Relaxed point defects in MgIn2Se4 (I-4)

Each is one defect in a periodic cell, named by the atoms that it adds and removes. Nearby atoms may have rearranged, and its site needn't be the most stable one. Unless it was free, the lattice is the bulk crystal's, which may come from another functional.

One Se vacancy (In16Mg8Se31, charge +2), relaxed in r2SCAN:
55
Lattice="-11.7745 0 0 0 -11.7745 0 -5.8872 -5.8872 11.6512" pbc="T T T"
Mg -5.808 -5.824 0.042
In -8.765 -2.987 0.031
In -2.976 -3.008 0.032
Mg -5.82 -0.088 0.083
Se -1.559 -7.234 1.429
Se -4.286 -10.446 1.598
Se -7.426 -7.231 1.567
Se -10.165 -4.551 1.571
Se -4.303 -4.533 1.645
Se -7.466 -1.363 1.577
Se -1.584 -1.393 1.575
In -5.852 -8.858 2.934
In -11.745 -2.97 2.909
In -5.909 -2.943 2.945
In -12.204 -8.425 3.351
Se -10.193 -13.129 4.241
Se -4.329 -13.149 4.29
Se -13.417 -10.424 4.308
Se -7.5 -10.367 4.256
Se -4.303 -7.272 4.294
Se -10.199 -7.219 4.317
Se -13.339 -4.506 4.286
Se -7.48 -4.522 4.286
Mg -8.817 -14.689 5.806
In -11.728 -11.781 5.84
In -5.931 -11.781 5.806
In -5.894 -5.881 5.832
Mg -2.956 -2.941 5.816
Mg -8.83 -8.849 5.864
Mg -3.025 -8.839 5.895
In -11.767 -5.786 5.908
Se -7.26 -13.364 7.389
Se -13.162 -13.34 7.357
Se -10.405 -10.191 7.398
Se -4.615 -10.165 7.389
Se -13.127 -7.481 7.357
Se -7.266 -7.466 7.388
Se -4.516 -4.296 7.378
Se -10.386 -4.219 7.409
In -14.72 -11.694 8.631
In -8.828 -11.784 8.736
In -14.734 -5.908 8.661
In -8.859 -5.875 8.694
Se -16.223 -13.36 10.044
Se -13.03 -16.267 10.064
Se -7.242 -16.11 10.095
Se -10.421 -13.326 10.131
Se -13.119 -10.25 10.101
Se -7.257 -10.235 10.13
Se -16.197 -7.543 10.056
Se -10.375 -7.462 10.112
In -14.194 -14.365 11.203
Mg -6.231 -6.322 11.279
In -8.879 -14.781 11.636
Mg -17.562 -11.755 11.624

One Se vacancy (In16Mg8Se31, charge -2), relaxed in r2SCAN:
55
Lattice="-11.7745 0 0 0 -11.7745 0 -5.8872 -5.8872 11.6512" pbc="T T T"
In -9.128 -9.375 0.024
In -2.92 -8.739 0.038
Mg -5.972 -5.927 0.01
In -8.853 -2.903 0.007
In -2.869 -2.889 0.018
Mg -11.772 -5.96 0.062
Mg -11.467 -11.346 0.255
Se -7.542 -7.427 1.376
Se -4.311 -10.39 1.53
Se -4.35 -4.479 1.504
Se -7.418 -1.313 1.511
Se -1.426 -1.275 1.481
Se -1.534 -7.283 1.62
Se -10.203 -4.49 1.571
In -11.76 -9.419 2.59
In -5.933 -8.789 2.82
In -11.762 -2.891 2.911
In -5.892 -2.917 2.896
Se -10.344 -7.52 4.153
Se -4.343 -7.27 4.249
Se -4.322 -13.175 4.311
Se -10.234 -13.09 4.319
Se -7.452 -10.353 4.278
Se -7.473 -4.485 4.255
Se -13.312 -4.447 4.311
Se -13.544 -10.48 4.43
In -11.714 -6.003 5.711
Mg -8.828 -14.681 5.794
In -5.879 -11.727 5.831
Mg -8.872 -8.796 5.786
Mg -3.005 -8.821 5.842
In -5.884 -5.876 5.8
Mg -14.691 -14.699 5.882
In -11.869 -11.733 5.88
Se -13.152 -7.494 7.325
Se -7.276 -7.449 7.347
Se -10.335 -4.376 7.274
Se -7.269 -13.333 7.351
Se -10.368 -10.192 7.379
Se -4.576 -10.131 7.421
Se -4.475 -4.346 7.366
Se -13.174 -13.341 7.467
In -14.606 -5.879 8.745
In -8.809 -11.751 8.757
In -14.786 -11.745 8.784
In -8.755 -5.831 8.768
Se -12.992 -16.082 9.962
Se -16.272 -13.288 10.147
Se -10.402 -13.3 10.1
Se -13.163 -10.172 10.122
Se -10.332 -7.415 10.109
Se -7.214 -16.051 10.176
Se -7.221 -10.229 10.155
Se -16.274 -7.235 10.253
Mg -11.744 -17.6 11.582

One Se vacancy (In16Mg8Se31, charge +1, atomic moments summing to 0.6 μB), loosely relaxed in r2SCAN:
55
Lattice="-11.7745 0 0 0 -11.7745 0 -5.8872 -5.8872 11.6512" pbc="T T T"
In -8.771 -2.987 0.03
In -2.952 -3.017 0.024
Mg -5.805 -5.825 0.065
Mg -5.812 -0.096 0.082
Se -1.528 -7.26 1.315
Se -10.183 -4.544 1.549
Se -4.299 -10.422 1.568
Se -7.426 -7.234 1.573
Se -7.46 -1.369 1.575
Se -1.576 -1.403 1.575
Se -4.305 -4.508 1.652
In -5.856 -8.862 2.946
In -11.729 -2.958 2.928
In -5.906 -2.929 2.978
In -12.554 -8.131 3.658
Se -10.159 -13.138 4.255
Se -4.321 -13.139 4.307
Se -13.434 -10.565 4.272
Se -7.496 -10.384 4.266
Se -4.3 -7.302 4.315
Se -10.129 -7.219 4.278
Se -13.309 -4.483 4.312
Se -7.486 -4.52 4.288
Mg -14.712 -14.707 5.831
Mg -8.817 -14.703 5.828
In -11.766 -11.798 5.808
In -5.922 -11.766 5.827
Mg -14.712 -8.908 5.846
Mg -8.846 -8.82 5.83
In -5.907 -5.907 5.824
In -11.693 -5.84 5.86
Se -13.145 -13.37 7.396
Se -7.27 -13.347 7.399
Se -10.407 -10.206 7.355
Se -4.58 -10.149 7.39
Se -13.111 -7.478 7.367
Se -7.261 -7.484 7.396
Se -4.513 -4.314 7.359
Se -10.389 -4.234 7.421
In -14.708 -11.701 8.626
In -14.727 -5.925 8.638
In -8.861 -11.772 8.737
In -8.862 -5.896 8.689
Se -16.206 -13.364 10.03
Se -13.032 -16.292 10.069
Se -7.257 -16.118 10.065
Se -10.464 -13.321 10.113
Se -13.117 -10.252 10.115
Se -7.256 -10.223 10.092
Se -16.205 -7.506 10.083
Se -10.377 -7.479 10.117
In -14.15 -14.347 11.172
Mg -6.222 -6.278 11.304
In -8.871 -14.753 11.607
Mg -17.572 -11.768 11.589

One Mg vacancy (In16Mg7Se32, charge -1, atomic moments summing to 0.6 μB), relaxed in r2SCAN:
55
Lattice="-11.7745 0 0 0 -11.7745 0 -5.8872 -5.8872 11.6512" pbc="T T T"
In -2.847 -8.928 0.011
Mg -0.002 -5.863 0.005
In -8.891 -8.883 0.057
Se -1.65 -1.22 1.424
Se -10.265 -10.451 1.508
Se -1.545 -7.265 1.535
Se -7.445 -7.233 1.513
Se -10.225 -4.469 1.529
Se -4.295 -4.53 1.533
Se -7.443 -1.378 1.522
Se -4.372 -10.404 1.559
In -11.822 -2.819 2.765
In -11.692 -8.845 2.86
In -5.917 -8.807 2.898
In -5.877 -2.944 2.869
Se -4.293 -13.176 4.266
Se -10.228 -13.144 4.256
Se -7.465 -10.382 4.286
Se -13.336 -10.332 4.28
Se -4.328 -7.271 4.288
Se -10.19 -7.241 4.29
Se -7.451 -4.479 4.267
Se -13.308 -4.419 4.253
Mg -8.833 -14.694 5.791
In -11.792 -11.76 5.801
In -5.857 -11.755 5.806
Mg -14.696 -8.797 5.839
Mg -8.84 -8.812 5.823
In -5.894 -5.87 5.829
In -11.748 -5.825 5.813
Mg -14.721 -2.954 5.843
Se -7.253 -13.353 7.345
Se -13.152 -7.389 7.347
Se -13.151 -13.348 7.367
Se -10.385 -10.21 7.36
Se -4.484 -10.194 7.367
Se -7.271 -7.459 7.363
Se -10.331 -4.284 7.392
Se -4.512 -4.313 7.384
In -8.812 -11.779 8.723
In -14.709 -11.778 8.754
In -14.775 -5.926 8.816
In -8.807 -5.891 8.788
Se -13.175 -16.082 10.106
Se -10.309 -13.395 10.115
Se -16.296 -13.313 10.127
Se -13.104 -10.26 10.12
Se -7.273 -10.201 10.103
Se -16.327 -7.46 10.117
Se -10.486 -7.459 10.057
Se -7.225 -16.669 10.607
Mg -11.802 -17.644 11.632
Mg -11.718 -11.826 11.637
In -14.736 -8.797 11.572
In -8.874 -8.789 11.613

One In vacancy (In15Mg8Se32, charge -3), relaxed in r2SCAN:
55
Lattice="-11.7745 0 0 0 -11.7745 0 -5.8872 -5.8872 11.6512" pbc="T T T"
Mg -5.883 -11.769 0.008
In -8.883 -8.825 0.013
Mg -11.777 -5.887 0.009
In -2.903 -2.954 0.007
Mg -11.778 -11.77 0.076
Se -4.308 -10.391 1.52
Se -7.41 -7.262 1.514
Se -1.539 -7.259 1.536
Se -10.227 -4.528 1.537
Se -4.362 -4.523 1.52
Se -7.45 -1.382 1.513
Se -10.235 -10.375 1.587
Se -1.539 -1.412 1.574
In -5.861 -8.833 2.916
In -5.908 -2.946 2.918
In -11.658 -2.884 3.047
In -11.895 -8.905 3.06
Se -4.328 -13.185 4.279
Se -7.445 -10.362 4.277
Se -10.199 -7.26 4.262
Se -4.302 -7.296 4.318
Se -13.352 -4.514 4.268
Se -7.475 -4.486 4.311
Se -10.305 -13.1 4.418
Se -13.243 -10.46 4.442
Mg -8.895 -14.612 5.775
In -5.89 -11.776 5.83
Mg -14.653 -8.941 5.789
In -11.777 -5.892 5.808
In -5.889 -5.888 5.82
Mg -14.621 -14.667 5.872
Mg -8.917 -8.875 5.869
Se -13.104 -13.277 7.243
Se -10.448 -10.259 7.224
Se -4.497 -4.299 7.339
Se -7.266 -13.349 7.379
Se -4.519 -10.202 7.38
Se -13.166 -7.457 7.38
Se -7.269 -7.475 7.352
Se -10.383 -4.321 7.365
In -14.665 -11.903 8.593
In -8.901 -11.642 8.58
In -14.715 -5.866 8.714
In -8.837 -5.904 8.711
Se -13.163 -16.105 10.14
Se -7.269 -16.145 10.133
Se -16.306 -13.313 10.124
Se -10.371 -13.294 10.064
Se -13.198 -10.249 10.073
Se -7.257 -10.244 10.122
Se -16.289 -7.397 10.135
Se -10.393 -7.44 10.136
In -8.826 -14.662 11.626
Mg -11.778 -11.772 11.582
In -14.734 -8.871 11.634

One In vacancy (In15Mg8Se32, charge -2, atomic moments summing to 0.6 μB), relaxed in r2SCAN:
55
Lattice="-11.7745 0 0 0 -11.7745 0 -5.8872 -5.8872 11.6512" pbc="T T T"
Mg -5.889 -11.777 0.01
In -8.877 -8.818 0.004
Mg -0.011 -5.883 0.005
In -2.912 -2.952 0.016
Mg -11.777 -11.77 0.05
Se -4.306 -10.398 1.528
Se -7.422 -7.259 1.521
Se -1.54 -7.277 1.542
Se -10.249 -4.497 1.547
Se -4.353 -4.523 1.533
Se -7.465 -1.384 1.529
Se -10.235 -10.379 1.573
Se -1.54 -1.391 1.574
In -5.874 -8.836 2.908
In -5.904 -2.945 2.92
In -11.852 -8.886 3.044
In -11.698 -2.875 3.055
Se -4.324 -13.176 4.28
Se -7.457 -10.376 4.269
Se -4.303 -7.3 4.303
Se -10.188 -7.235 4.261
Se -13.361 -4.51 4.271
Se -7.469 -4.495 4.307
Se -10.269 -13.099 4.437
Se -13.145 -10.45 4.53
Mg -8.867 -14.664 5.811
In -5.89 -11.773 5.825
Mg -14.673 -8.913 5.799
Mg -8.891 -8.851 5.835
In -11.781 -5.888 5.812
In -5.886 -5.898 5.824
Mg -14.651 -14.681 5.867
Se -13.097 -13.267 7.212
Se -10.47 -10.28 7.177
Se -4.502 -4.309 7.349
Se -7.256 -13.355 7.38
Se -4.523 -10.195 7.375
Se -13.164 -7.457 7.377
Se -7.28 -7.48 7.359
Se -10.396 -4.321 7.378
In -14.653 -11.868 8.586
In -8.906 -11.691 8.58
In -14.714 -5.872 8.725
In -8.845 -5.906 8.722
Se -13.158 -16.103 10.137
Se -7.273 -16.139 10.122
Se -16.283 -13.29 10.111
Se -10.391 -13.301 10.066
Se -7.291 -10.25 10.103
Se -13.181 -10.241 10.077
Se -10.405 -7.464 10.125
Se -16.294 -7.41 10.123
In -8.831 -14.673 11.621
Mg -11.78 -11.77 11.6
In -14.736 -8.866 11.63

One interstitial Se atom (In16Mg8Se33, charge -2), loosely relaxed in r2SCAN:
57
Lattice="-11.7745 0 0 0 -11.7745 0 -5.8872 -5.8872 11.6512" pbc="T T T"
Mg -5.791 -11.762 0.015
In -8.858 -8.855 0.001
In -2.892 -8.812 0.002
In -2.712 -2.865 0.116
Mg -0.156 -0.345 0.225
Se -11.896 -3.218 0.687
Se -9.423 -5.018 1.246
Se -1.446 -7.174 1.429
Se -10.269 -10.455 1.528
Se -4.314 -4.495 1.502
Se -7.411 -1.363 1.467
Se -4.31 -10.329 1.585
Se -7.493 -7.262 1.575
Se -2.159 -12.579 1.888
In -11.78 -8.799 2.846
In -5.953 -8.849 2.907
In -5.89 -2.943 2.855
In -12.369 -2.531 3.077
Se -10.33 -13.186 4.221
Se -7.448 -4.543 4.225
Se -13.376 -10.232 4.34
Se -10.202 -7.272 4.273
Se -4.345 -7.308 4.333
Se -13.484 -4.507 4.342
Se -4.426 -13.178 4.385
Se -7.491 -10.432 4.351
Mg -8.913 -3.02 5.688
In -11.819 -11.718 5.779
Mg -8.833 -8.836 5.834
In -11.788 -5.872 5.783
In -5.892 -5.87 5.835
Mg -3.045 -14.73 5.894
In -5.981 -11.812 5.948
Mg -3.003 -8.788 5.934
Se -7.394 -13.527 7.306
Se -13.143 -13.371 7.301
Se -10.412 -10.224 7.311
Se -10.386 -4.332 7.342
Se -4.503 -10.257 7.439
Se -7.276 -7.462 7.371
Se -13.135 -7.414 7.374
Se -4.564 -4.299 7.432
In -8.999 -11.97 8.646
In -14.658 -5.807 8.747
In -14.646 -11.817 8.771
In -8.826 -5.895 8.764
Se -7.45 -10.472 9.905
Se -12.926 -10.216 9.861
Se -16.276 -13.418 10.003
Se -13.076 -16.066 10.141
Se -16.153 -7.364 10.106
Se -7.219 -16.243 10.226
Se -10.511 -13.449 10.158
Se -10.327 -7.473 10.156
In -14.565 -8.934 11.511
Mg -11.826 -11.74 11.645
Mg -17.455 -11.625 11.556

One interstitial Se atom (In16Mg8Se33, charge -1, atomic moments summing to 0.6 μB), loosely relaxed in r2SCAN:
57
Lattice="-11.7745 0 0 0 -11.7745 0 -5.8872 -5.8872 11.6512" pbc="T T T"
Mg -5.831 -0.002 0
In -2.734 -2.923 0.088
Mg -11.833 -0.268 0.188
Se -11.733 -3.369 0.95
Se -9.553 -4.987 1.263
Se -10.231 -10.431 1.535
Se -4.358 -10.329 1.55
Se -7.47 -7.255 1.486
Se -1.496 -7.21 1.46
Se -4.302 -4.524 1.513
Se -7.417 -1.39 1.5
Se -2.073 -0.9 1.765
In -11.775 -8.805 2.858
In -5.943 -8.804 2.887
In -5.869 -2.964 2.876
In -12.383 -2.545 3.223
Se -7.469 -4.517 4.244
Se -10.339 -13.143 4.29
Se -7.496 -10.384 4.284
Se -13.381 -10.283 4.294
Se -4.359 -7.268 4.29
Se -10.223 -7.237 4.258
Se -4.384 -13.188 4.367
Se -13.538 -4.507 4.439
Mg -8.903 -2.983 5.739
In -11.827 -11.678 5.838
Mg -8.846 -8.805 5.799
In -11.792 -5.872 5.827
In -5.918 -5.875 5.831
In -5.96 -11.767 5.86
Mg -3 -8.79 5.854
Mg -3.085 -14.719 5.981
Se -13.148 -13.352 7.34
Se -7.357 -13.427 7.298
Se -10.402 -10.164 7.334
Se -4.513 -10.22 7.379
Se -13.162 -7.452 7.364
Se -7.278 -7.48 7.358
Se -10.378 -4.333 7.366
Se -4.611 -4.333 7.469
In -8.939 -11.87 8.655
In -14.692 -11.792 8.738
In -14.706 -5.869 8.742
In -8.824 -5.915 8.766
Se -12.941 -10.252 9.886
Se -7.365 -10.346 9.926
Se -16.306 -13.41 9.977
Se -13.112 -16.105 10.102
Se -10.439 -13.433 10.092
Se -16.185 -7.452 10.123
Se -7.211 -16.231 10.195
Se -10.342 -7.478 10.155
Mg -17.561 -11.725 11.542
In -14.504 -8.931 11.509
In -14.754 -14.744 11.598
In -8.78 -14.733 11.635
Mg -11.74 -11.786 11.601

One interstitial Mg atom (In16Mg9Se32, charge +2), relaxed in r2SCAN:
57
Lattice="-11.7745 0 0 0 -11.7745 0 -5.8872 -5.8872 11.6512" pbc="T T T"
Mg -11.758 -11.725 0.001
Se -1.43 -7.315 1.41
Se -4.433 -4.369 1.424
Se -10.166 -10.39 1.537
Se -4.292 -10.398 1.546
Se -7.473 -7.21 1.531
Se -10.171 -4.499 1.536
Se -7.466 -1.289 1.512
Se -1.572 -1.312 1.551
In -5.966 -8.875 2.808
In -11.685 -2.845 2.821
Mg -2.933 -5.851 2.89
In -11.679 -8.866 2.971
In -5.958 -2.798 2.967
Se -7.472 -4.466 4.243
Se -10.169 -13.108 4.266
Se -4.298 -13.089 4.274
Se -13.342 -10.367 4.256
Se -7.476 -10.373 4.273
Se -10.162 -7.212 4.263
Se -4.401 -7.354 4.368
Se -13.244 -4.357 4.385
Mg -8.83 -14.678 5.822
In -11.757 -11.748 5.817
In -5.889 -11.721 5.838
Mg -8.804 -8.795 5.824
Mg -2.987 -14.599 5.891
Mg -14.647 -8.87 5.884
In -11.698 -5.932 5.904
In -5.945 -5.774 5.872
Se -10.395 -10.144 7.348
Se -13.119 -13.315 7.384
Se -7.253 -13.328 7.366
Se -4.507 -10.15 7.379
Se -13.145 -7.45 7.405
Se -7.238 -7.435 7.373
Se -10.385 -4.265 7.377
Se -4.501 -4.261 7.378
In -14.701 -11.731 8.716
In -8.831 -11.733 8.686
In -14.717 -5.85 8.748
In -8.804 -5.845 8.716
Se -13.125 -16.06 10.083
Se -7.231 -16.06 10.086
Se -16.284 -13.306 10.054
Se -10.416 -13.278 10.071
Se -13.135 -10.156 10.071
Se -7.239 -10.179 10.057
Se -16.306 -7.406 10.097
Se -10.395 -7.405 10.064
In -8.9 -14.747 11.549
In -8.745 -8.718 11.548
Mg -11.761 -17.629 11.619
In -14.723 -14.686 11.605
Mg -11.85 -11.778 11.577
Mg -17.568 -11.678 11.555
In -14.706 -8.78 11.616

One interstitial In atom (In17Mg8Se32, charge +3), loosely relaxed in r2SCAN:
57
Lattice="-11.7745 0 0 0 -11.7745 0 -5.8872 -5.8872 11.6512" pbc="T T T"
Se -1.433 -7.381 1.423
Se -4.462 -4.394 1.419
Se -10.178 -10.441 1.54
Se -7.493 -7.241 1.548
Se -7.484 -1.336 1.523
Se -4.293 -10.447 1.572
Se -10.167 -4.539 1.557
Se -1.596 -1.333 1.561
In -6.003 -8.936 2.786
In -11.666 -2.841 2.782
In -2.949 -5.889 2.899
In -11.658 -8.952 3.031
In -6.007 -2.816 3.025
Se -10.183 -13.146 4.287
Se -4.307 -13.12 4.273
Se -13.354 -10.428 4.275
Se -7.486 -10.406 4.29
Se -10.163 -7.247 4.265
Se -7.495 -4.525 4.259
Se -4.421 -7.399 4.405
Se -13.241 -4.384 4.4
Mg -8.847 -14.719 5.838
Mg -8.807 -8.829 5.844
Mg -3.032 -14.614 5.92
In -11.765 -11.795 5.852
In -5.899 -11.757 5.851
Mg -14.618 -8.937 5.925
In -11.685 -6.007 5.937
In -5.981 -5.769 5.936
Se -13.134 -13.369 7.402
Se -7.252 -13.376 7.373
Se -10.403 -10.178 7.365
Se -4.522 -10.184 7.391
Se -13.147 -7.492 7.434
Se -7.243 -7.474 7.401
Se -10.413 -4.301 7.387
Se -4.504 -4.289 7.419
In -14.722 -11.779 8.727
In -8.83 -11.776 8.68
In -8.83 -5.885 8.725
In -14.717 -5.888 8.779
Se -13.124 -16.095 10.106
Se -7.252 -16.089 10.082
Se -16.306 -13.348 10.076
Se -10.427 -13.319 10.059
Se -13.144 -10.199 10.074
Se -7.24 -10.227 10.061
Se -10.415 -7.452 10.076
Se -16.319 -7.447 10.103
In -8.957 -14.818 11.529
In -8.718 -8.731 11.524
Mg -5.889 -17.642 11.643
In -14.735 -14.728 11.616
Mg -11.886 -11.855 11.557
Mg -17.556 -11.693 11.564
In -14.715 -8.824 11.614
Mg -11.773 -5.902 11.641

One interstitial In atom (In17Mg8Se32, charge +1), loosely relaxed in r2SCAN:
57
Lattice="-11.7745 0 0 0 -11.7745 0 -5.8872 -5.8872 11.6512" pbc="T T T"
In -8.799 -2.907 0
Mg -5.919 -0.027 0.006
Mg -5.893 -5.882 0.058
In -2.927 -2.953 0.06
Se -1.292 -7.501 1.049
Se -10.139 -10.468 1.469
Se -4.366 -10.396 1.536
Se -7.551 -7.246 1.489
Se -10.222 -4.472 1.538
Se -1.584 -1.283 1.534
Se -7.425 -1.383 1.588
Se -4.266 -4.587 1.665
In -6.149 -8.969 2.802
In -11.62 -2.702 2.828
In -11.691 -8.904 2.851
In -5.877 -2.944 2.987
In -2.327 -6.456 3.463
Se -13.345 -10.38 4.208
Se -10.199 -7.252 4.213
Se -4.34 -13.098 4.306
Se -10.07 -13.019 4.293
Se -7.6 -10.514 4.279
Se -7.537 -4.461 4.291
Se -4.748 -7.518 4.456
Se -13.092 -4.026 4.526
In -11.767 -11.739 5.794
Mg -2.934 -8.86 5.801
Mg -8.862 -8.836 5.788
In -11.736 -5.905 5.836
Mg -8.864 -14.678 5.886
In -5.928 -11.731 5.87
In -6.087 -5.826 5.931
Mg -3.036 -14.54 5.969
Se -13.168 -7.47 7.34
Se -13.098 -13.294 7.395
Se -7.284 -13.328 7.429
Se -4.482 -10.172 7.38
Se -10.444 -10.133 7.361
Se -7.313 -7.55 7.403
Se -10.376 -4.363 7.409
Se -4.533 -4.326 7.367
In -14.626 -11.698 8.731
In -8.876 -11.718 8.711
In -14.724 -5.906 8.715
In -8.904 -6.03 8.759
Se -7.325 -16.183 10.012
Se -16.252 -13.286 9.979
Se -13.133 -16.127 10.065
Se -10.488 -13.266 10.061
Se -7.298 -10.145 10.069
Se -16.288 -7.457 10.094
Se -13.083 -10.168 10.157
Se -10.468 -7.536 10.183
In -8.985 -14.826 11.449
In -14.751 -14.717 11.535
Mg -17.529 -11.636 11.458
Mg -5.9 -5.869 11.591

One interstitial In atom (In17Mg8Se32, charge +2, atomic moments summing to 0.7 μB), relaxed in r2SCAN:
57
Lattice="-11.7745 0 0 0 -11.7745 0 -5.8872 -5.8872 11.6512" pbc="T T T"
Se -1.358 -7.448 1.333
Se -4.512 -4.347 1.38
Se -10.152 -10.47 1.54
Se -7.494 -7.26 1.539
Se -10.169 -4.517 1.548
Se -7.505 -1.312 1.524
Se -4.312 -10.451 1.56
Se -1.575 -1.325 1.552
In -6.031 -8.966 2.817
In -11.634 -2.805 2.817
In -2.916 -5.907 2.943
In -11.658 -8.949 2.984
In -6.008 -2.82 2.989
Se -10.129 -13.092 4.293
Se -4.327 -13.122 4.279
Se -7.536 -10.458 4.291
Se -13.341 -10.414 4.28
Se -10.175 -7.259 4.27
Se -7.497 -4.506 4.27
Se -4.528 -7.493 4.46
Se -13.147 -4.261 4.467
Mg -8.843 -14.706 5.847
Mg -8.82 -8.84 5.84
Mg -3.019 -14.597 5.924
In -11.756 -11.788 5.851
In -5.914 -11.759 5.856
Mg -14.652 -8.939 5.921
In -11.682 -5.957 5.924
In -5.992 -5.81 5.924
Se -13.121 -13.361 7.403
Se -7.256 -13.372 7.396
Se -10.405 -10.178 7.383
Se -4.533 -10.199 7.404
Se -13.153 -7.475 7.399
Se -7.261 -7.497 7.401
Se -10.39 -4.292 7.405
Se -4.511 -4.298 7.392
In -14.716 -11.784 8.719
In -8.833 -11.773 8.706
In -8.829 -5.9 8.722
In -14.718 -5.884 8.756
Se -13.131 -16.1 10.097
Se -7.25 -16.115 10.068
Se -16.293 -13.352 10.064
Se -10.425 -13.325 10.076
Se -13.151 -10.202 10.064
Se -7.248 -10.217 10.078
Se -16.307 -7.445 10.094
Se -10.423 -7.445 10.073
In -8.928 -14.825 11.536
In -8.748 -8.733 11.55
Mg -5.879 -17.643 11.637
In -14.74 -14.736 11.617
Mg -11.887 -11.842 11.562
Mg -17.543 -11.698 11.554
In -14.705 -8.818 11.612
Mg -11.779 -5.904 11.637

Se in place of one Mg atom (In16Mg7Se33, charge +2), relaxed in r2SCAN:
56
Lattice="-11.7745 0 0 0 -11.7745 0 -5.8872 -5.8872 11.6512" pbc="T T T"
Mg -5.888 -11.773 0.009
Se -11.767 -0.007 0.005
In -2.984 -8.791 0.065
In -8.797 -2.981 0.053
Se -7.469 -1.342 1.547
Se -10.208 -10.401 1.565
Se -4.306 -10.434 1.557
Se -7.453 -7.262 1.553
Se -1.555 -7.237 1.55
Se -10.232 -4.518 1.56
Se -4.323 -4.529 1.565
Se -1.628 -1.356 1.594
In -5.869 -8.833 2.916
In -5.901 -2.937 2.909
In -11.856 -8.801 2.995
In -11.736 -2.958 2.987
Se -4.297 -13.15 4.246
Se -10.192 -13.124 4.289
Se -13.379 -10.419 4.301
Se -7.461 -10.392 4.261
Se -10.197 -7.295 4.287
Se -4.292 -7.267 4.265
Se -13.358 -4.503 4.292
Se -7.481 -4.499 4.257
Mg -8.813 -14.705 5.816
Mg -2.95 -14.695 5.827
In -5.879 -11.772 5.814
Mg -8.818 -8.858 5.834
Mg -2.96 -8.83 5.836
In -11.769 -5.887 5.836
In -5.891 -5.884 5.776
In -11.778 -11.773 5.86
Se -4.558 -4.275 7.348
Se -13.15 -13.37 7.395
Se -7.25 -13.363 7.379
Se -10.399 -10.183 7.388
Se -4.525 -10.181 7.389
Se -13.16 -7.468 7.393
Se -7.212 -7.498 7.357
Se -10.363 -4.305 7.381
In -14.702 -5.801 8.639
In -14.73 -11.781 8.715
In -8.816 -11.764 8.714
In -8.842 -5.976 8.65
Se -13.145 -16.115 10.102
Se -7.197 -16.126 10.106
Se -10.38 -13.351 10.087
Se -16.318 -13.335 10.093
Se -13.163 -10.209 10.096
Se -7.243 -10.203 10.102
Se -16.326 -7.444 10.061
Se -10.41 -7.432 10.104
In -14.678 -14.657 11.585
Mg -11.769 -11.781 11.647
Mg -5.885 -11.767 11.647
In -8.882 -8.886 11.605

Se in place of one Mg atom (In16Mg7Se33, charge -2), loosely relaxed in r2SCAN:
56
Lattice="-11.7745 0 0 0 -11.7745 0 -5.8872 -5.8872 11.6512" pbc="T T T"
In -2.771 -2.736 0.027
In -8.863 -8.816 0.065
Se -0.324 -1.38 0.237
Se -4.284 -4.487 1.442
Se -10.212 -10.397 1.502
Se -4.377 -10.349 1.542
Se -7.43 -7.182 1.532
Se -7.45 -1.405 1.481
Se -1.568 -7.24 1.551
Se -10.178 -4.586 1.561
Se -2.164 -1.282 2.16
In -11.806 -2.791 2.661
In -11.689 -8.82 2.83
In -5.845 -2.968 2.827
In -5.914 -8.775 2.909
Se -10.213 -13.122 4.187
Se -13.27 -4.466 4.211
Se -4.391 -13.165 4.33
Se -13.32 -10.26 4.31
Se -7.487 -10.333 4.289
Se -10.181 -7.263 4.306
Se -4.32 -7.249 4.301
Se -7.438 -4.474 4.254
Mg -14.675 -2.975 5.748
Mg -8.869 -2.914 5.739
In -11.772 -11.761 5.751
In -5.896 -5.854 5.834
In -11.776 -5.849 5.786
In -5.952 -11.744 5.852
Mg -14.707 -8.768 5.866
Mg -8.838 -8.795 5.867
Se -7.315 -13.382 7.338
Se -13.156 -13.345 7.301
Se -10.389 -4.267 7.312
Se -4.462 -4.293 7.343
Se -10.382 -10.239 7.351
Se -4.501 -10.191 7.358
Se -13.131 -7.41 7.377
Se -7.292 -7.393 7.392
In -14.693 -11.775 8.705
In -8.882 -11.858 8.757
In -14.738 -5.884 8.787
In -8.774 -5.718 8.788
Se -16.217 -7.696 9.903
Se -13.17 -16.077 10.127
Se -7.193 -15.996 10.084
Se -10.459 -13.402 10.115
Se -16.261 -13.301 10.092
Se -13.073 -10.262 10.065
Se -7.326 -10.306 10.105
Se -10.332 -7.365 10.105
Mg -11.772 -17.645 11.635
In -8.769 -14.741 11.613
Mg -11.722 -11.784 11.635
Mg -5.889 -11.78 11.649
In -14.704 -8.927 11.604

Se in place of one Mg atom (In16Mg7Se33, charge +1, atomic moments summing to 0.6 μB), relaxed in r2SCAN:
56
Lattice="-11.7745 0 0 0 -11.7745 0 -5.8872 -5.8872 11.6512" pbc="T T T"
In -8.791 -3.002 0.014
Se -11.431 -0.312 0.325
Se -4.324 -10.416 1.529
Se -1.589 -7.26 1.513
Se -10.251 -4.511 1.543
Se -7.473 -1.363 1.529
Se -7.443 -7.225 1.555
Se -4.334 -4.523 1.561
Se -1.68 -1.395 1.618
Se -10.069 -10.321 1.667
In -11.84 -8.789 2.939
In -5.872 -8.826 2.896
In -5.907 -2.937 2.91
In -11.802 -2.977 2.964
Se -4.307 -13.143 4.246
Se -10.225 -13.156 4.269
Se -13.373 -10.391 4.28
Se -7.453 -10.376 4.271
Se -10.211 -7.28 4.284
Se -4.312 -7.262 4.273
Se -13.378 -4.539 4.302
Se -7.487 -4.488 4.269
Mg -8.84 -14.703 5.823
Mg -2.961 -14.705 5.807
In -11.785 -11.768 5.827
In -5.882 -11.763 5.818
Mg -8.827 -8.833 5.828
Mg -2.957 -8.819 5.827
In -11.77 -5.892 5.845
In -5.911 -5.889 5.796
Se -4.557 -4.273 7.346
Se -13.163 -13.362 7.361
Se -7.267 -13.347 7.37
Se -10.406 -10.184 7.361
Se -4.516 -10.176 7.383
Se -13.172 -7.465 7.398
Se -7.256 -7.469 7.368
Se -10.394 -4.296 7.371
In -14.724 -11.779 8.709
In -8.839 -11.761 8.715
In -8.811 -5.873 8.717
In -14.708 -5.794 8.654
Se -13.153 -16.093 10.106
Se -7.213 -16.096 10.087
Se -16.318 -13.32 10.087
Se -10.408 -13.328 10.08
Se -13.136 -10.235 10.086
Se -7.266 -10.202 10.101
Se -16.277 -7.479 10.051
Se -10.415 -7.416 10.079
In -8.844 -14.737 11.611
In -14.687 -14.632 11.603
Mg -11.757 -11.783 11.647
Mg -5.91 -11.77 11.645
In -8.9 -8.861 11.6
Mg -11.783 -5.889 11.649
